Relaxed structures from a DFT study of the aqueous cleavage of the Ga-As bond of Ga(OH)2(H2O)-AsH2 (a cluster model of GaAs) by H3PO4; no further explicit waters

They can include metastable forms and fragments. Learned potentials proposed many of the starting structures.

The reactants' complex (1 As, 1 Ga, 9 H, 7 O and 1 P atoms, singlet), relaxed in B3LYP-D4 in a continuum of water:
19
pbc="F F F"
O 0.967 -0.149 1.586
Ga -0.548 -1.197 0.862
O 0.25 -1.558 -0.778
O -1.724 0.317 0.322
As -1.605 -2.628 2.486
O 1.769 1.709 0.02
P 0.978 1.789 -1.263
O 1.197 0.469 -2.125
O -0.502 2.055 -1.107
O 1.67 2.92 -2.152
H 1.314 0.622 0.992
H -0.251 -2.202 -1.301
H -1.268 1.049 -0.245
H -2.185 0.757 1.056
H -2.417 -3.322 1.396
H -0.469 -3.642 2.39
H 0.821 0.208 2.477
H 0.822 -0.354 -1.658
H 1.181 3.158 -2.959

The products' complex (1 As, 1 Ga, 9 H, 7 O and 1 P atoms, singlet), relaxed in B3LYP-D4 in a continuum of water:
19
pbc="F F F"
O -0.983 0.344 3.192
Ga -0.305 -0.336 1.647
O -0.258 -2.144 1.48
O 1.518 0.4 1.384
As 0.654 -1.758 -2.206
O 0.822 2.034 -0.509
P -0.604 1.66 -0.741
O -0.922 1.211 -2.226
O -1.503 2.951 -0.573
O -1.115 0.55 0.194
H -0.945 -0.299 3.916
H -2.46 2.818 -0.694
H 0.124 -2.418 0.632
H 1.659 -1.734 -1.066
H -0.077 -2.987 -1.687
H 1.557 -2.546 -3.144
H 1.452 1.119 0.674
H -0.528 0.333 -2.452
H 1.912 0.801 2.178

An intermediate (1 As, 1 Ga, 9 H, 7 O and 1 P atoms, singlet), relaxed in B3LYP-D4 in a continuum of water:
19
pbc="F F F"
O -0.802 1.686 -0.603
Ga 0.967 0.807 -0.39
O -2.851 0.29 0.074
O 1.092 0.928 1.481
As 2.668 1.488 -1.953
O 0.429 -3.398 0.363
P -0.217 -1.952 0.542
O -1.695 -2.13 0.464
O 0.268 -1.437 1.953
O 0.388 -1.02 -0.524
H -0.97 2.033 -1.496
H -3.219 0.593 0.919
H -1.627 1.138 -0.329
H 1.987 1.151 1.779
H 1.689 1.383 -3.12
H 2.351 2.964 -1.723
H 1.401 -3.419 0.403
H -2.506 -0.626 0.249
H 0.648 -0.48 1.91

An intermediate (1 As, 1 Ga, 9 H, 7 O and 1 P atoms, singlet), relaxed in B3LYP-D4 in a continuum of water:
19
pbc="F F F"
O 0.777 1.051 1.44
Ga 0.852 0.278 -0.249
O -2.576 1.212 -0.8
O 0.029 1.382 -1.477
As 3.079 -0.515 -0.901
O -1.423 -3 1.469
P -1.28 -1.579 1.07
O -2.647 -1.073 0.455
O -0.162 -1.299 0.031
O -0.971 -0.661 2.331
H 0.551 1.993 1.409
H -2.756 1.962 -0.213
H -1.635 1.333 -1.102
H 0.213 1.131 -2.396
H 4.013 0.564 -1.346
H 3.071 -1.49 -2.035
H -2.619 -0.167 -0.003
H 3.816 -1.221 0.192
H -0.333 0.099 2.124

A reactant or product on its own (1 Ga, 6 H, 7 O and 1 P atoms, singlet), relaxed in B3LYP-D4 in a continuum of water:
15
pbc="F F F"
O 0.732 -1.407 1.33
P -0.335 -1.615 0.309
O 0.136 -2.739 -0.698
O -1.675 -2.236 0.888
O -0.714 -0.346 -0.47
Ga 0.084 1.367 -0.537
O -1.149 2.593 -0.018
O 1.014 1.663 -2.071
O 1.379 1.082 0.938
H -0.471 -2.932 -1.435
H -2.185 -1.644 1.47
H -0.991 3.459 -0.424
H 1.639 0.943 -2.252
H 1.262 0.134 1.268
H 1.275 1.677 1.702
